Relaxed crystal structures

Ca3IrSn3 (C2/m), relaxed in r2SCAN:
{"group": "C2/m", "cell": {"a": 11.262, "b": 4.598, "c": 15.288, "beta": 109.08}, "sites": [["Ca", "4i", 0.0221, 0, 0.3853], ["Ca", "4i", 0.0988, 0, 0.919], ["Ca", "4i", 0.2407, 0, 0.24], ["Ir", "4i", 0.2579, 0, 0.6117], ["Sn", "4i", 0.3427, 0, 0.462], ["Sn", "4i", 0.3839, 0, 0.9226], ["Sn", "4i", 0.4665, 0, 0.76]]}

Ca3LaIr (C2/m), relaxed in r2SCAN:
{"group": "C2/m", "cell": {"a": 12.225, "b": 9.217, "c": 8.496, "beta": 133.48}, "sites": [["Ca", "4i", 0.0489, 0, 0.3579], ["Ca", "8j", 0.2462, 0.1961, 0.19], ["La", "4i", 0.4508, 0, 0.754], ["Ir", "4i", 0.2702, 0, 0.8847]]}

Mg3Ir4Sn (I4/mmm), relaxed in r2SCAN:
{"group": "I4/mmm", "cell": {"a": 4.414, "c": 12.445}, "sites": [["Sn", "2a", 0, 0, 0], ["Mg", "2b", 0, 0, 0.5], ["Mg", "4e", 0, 0, 0.2531], ["Ir", "8g", 0, 0.5, 0.1261]]}
